Relaxed structures: P-421m BaSe3(101) on P-3m1 MgI2(0001)

1 cell of BaSe3(101) on 4 of MgI2(0001), with [010] along [1-100]; the film is strained by −1.5% and −1.6% in the plane and +1.2% along its normal. The learned potential PET-MAD placed the film on the substrate, for up to three pairs of terminations. DFT then relaxed up to 6 Å on each side of the interface, with the rest of the substrate held and the rest of the film rigid, and the same atoms of each slab alone.

The interface (14 Ba, 24 I, 12 Mg and 42 Se atoms), relaxed in r2SCAN+rVV10:
92
Lattice="0 7.1972 0 -8.3107 0 0 0 0 60.48" pbc="T T F"
I -6.236 1.196 7.696
I -2.08 1.196 7.696
I -4.158 4.794 7.696
I -0.003 4.794 7.696
Mg -6.238 3.593 9.35
Mg -2.083 3.593 9.35
Mg -4.16 7.192 9.35
Mg -0.005 7.192 9.35
I -4.16 2.395 11.01
I -0.005 2.395 11.01
I -6.238 5.993 11.01
I -2.083 5.993 11.01
I -6.233 1.2 14.531
I -2.078 1.2 14.531
I -4.155 4.798 14.531
I 0 4.798 14.531
Mg -4.155 0 16.196
Mg 0 0 16.196
Mg -6.233 3.599 16.196
Mg -2.078 3.599 16.196
I -4.155 2.399 17.862
I 0 2.399 17.862
I -6.233 5.998 17.862
I -2.078 5.998 17.862
I -6.231 1.197 21.349
I -2.076 1.24 21.364
I -8.302 4.826 21.351
I -4.164 4.857 21.362
Mg -0.02 0.015 23.021
Mg -6.206 3.596 22.985
Mg -2.098 3.648 23.031
Mg -4.131 0.069 23.056
I -8.267 2.451 24.656
I -4.175 2.454 24.694
I -6.234 6.036 24.716
I -2.074 5.998 24.7
Se -1.729 1.421 27.44
Ba -7.248 0.028 28.166
Se -6.898 3.7 28.605
Se -4.175 5.878 28.646
Se -5.07 2.247 28.947
Se -2.353 0.079 29.284
Ba -2.173 3.604 29.84
Se -7.481 4.997 30.504
Se -8.07 1.435 31.054
Ba -5.115 0.012 31.649
Se -4.817 3.621 32.333
Se -2.169 5.826 32.477
Se -2.938 2.232 32.77
Se -0.3 0.035 32.899
Ba -8.248 3.613 33.542
Se -5.339 5.013 34.186
Se -5.975 1.403 34.735
Ba -3.048 0 35.393
Se -2.679 3.607 36.049
Se -0.069 5.811 36.149
Se -0.809 2.201 36.494
Se -6.526 0.035 36.605
Ba -6.163 3.613 37.248
Se -3.254 5.013 37.892
Se -3.89 1.403 38.44
Ba -0.964 0 39.099
Se -0.594 3.607 39.754
Se -6.295 5.811 39.855
Se -7.035 2.201 40.199
Se -4.441 0.035 40.31
Ba -4.078 3.613 40.954
Se -1.169 5.013 41.598
Se -1.805 1.403 42.146
Ba -7.189 0 42.804
Se -6.82 3.607 43.46
Se -4.21 5.811 43.561
Se -4.95 2.201 43.905
Se -2.356 0.035 44.016
Ba -1.994 3.613 44.66
Se -7.395 5.013 45.303
Se -8.031 1.403 45.852
Ba -5.105 0 46.51
Se -4.735 3.607 47.166
Se -2.126 5.811 47.267
Se -2.871 2.2 47.603
Se -0.256 0.015 47.699
Ba -8.259 3.595 48.363
Se -5.318 5.033 48.976
Se -5.883 1.4 49.497
Ba -2.906 7.155 50.271
Se -2.731 3.709 50.905
Se -0.015 5.801 51.018
Se -6.521 0.089 51.375
Se -0.877 2.279 51.392
Ba -6.123 3.63 51.827
Se -3.352 4.985 52.797

The strained slab of P-421m BaSe3(101) alone (14 Ba and 42 Se atoms), relaxed in r2SCAN+rVV10:
56
Lattice="0 7.1972 0 -8.3107 0 0 0 0 40.32" pbc="T T F"
Se -1.711 1.414 7.413
Ba -7.254 0.049 8.34
Se -6.897 3.704 8.791
Se -4.162 5.911 8.799
Se -5.068 2.257 9.142
Se -2.319 0.138 9.307
Ba -2.154 3.587 9.912
Se -7.487 5.018 10.672
Se -8.065 1.453 11.203
Ba -5.117 0.021 11.807
Se -4.828 3.64 12.469
Se -2.179 5.842 12.589
Se -2.943 2.253 12.894
Se -0.32 0.05 13.038
Ba -8.267 3.628 13.681
Se -5.358 5.028 14.325
Se -5.994 1.418 14.873
Ba -3.068 0.015 15.532
Se -2.699 3.622 16.187
Se -0.089 5.827 16.288
Se -0.828 2.216 16.632
Se -6.545 0.05 16.743
Ba -6.183 3.628 17.387
Se -3.273 5.028 18.03
Se -3.91 1.418 18.579
Ba -0.983 0.015 19.237
Se -0.614 3.622 19.893
Se -6.314 5.827 19.994
Se -7.054 2.216 20.338
Se -4.461 0.05 20.449
Ba -4.098 3.628 21.092
Se -1.189 5.028 21.736
Se -1.825 1.418 22.285
Ba -7.209 0.015 22.943
Se -6.84 3.622 23.599
Se -4.23 5.827 23.7
Se -4.969 2.216 24.044
Se -2.376 0.05 24.155
Ba -2.013 3.628 24.798
Se -7.415 5.028 25.442
Se -8.051 1.418 25.991
Ba -5.124 0.015 26.649
Se -4.755 3.622 27.305
Se -2.145 5.827 27.405
Se -2.891 2.216 27.742
Se -0.276 0.03 27.838
Ba -8.278 3.611 28.501
Se -5.338 5.048 29.115
Se -5.903 1.415 29.636
Ba -2.925 7.17 30.41
Se -2.75 3.725 31.044
Se -0.034 5.816 31.157
Se -6.54 0.104 31.514
Se -0.896 2.294 31.531
Ba -6.143 3.645 31.966
Se -3.372 5 32.935
